Relaxed crystal structures

Sc2CoGeSi (C2/m), relaxed in PBEsol:
{"group": "C2/m", "cell": {"a": 9.837, "b": 3.925, "c": 9.457, "beta": 118.79}, "sites": [["Sc", "4i", 0.0008, 0, 0.3323], ["Sc", "4i", 0.1824, 0, 0.1083], ["Co", "4i", 0.2711, 0, 0.6192], ["Ge", "4i", 0.4812, 0, 0.1282], ["Si", "4i", 0.3542, 0, 0.4303]]}

Sc2CoGe2 (P4/mbm), relaxed in r2SCAN:
{"group": "P4/mbm", "cell": {"a": 6.48, "c": 4.055}, "sites": [["Sc", "4g", 0.1716, 0.6716, 0], ["Co", "2b", 0, 0, 0.5], ["Ge", "4h", 0.3622, 0.8622, 0.5]]}
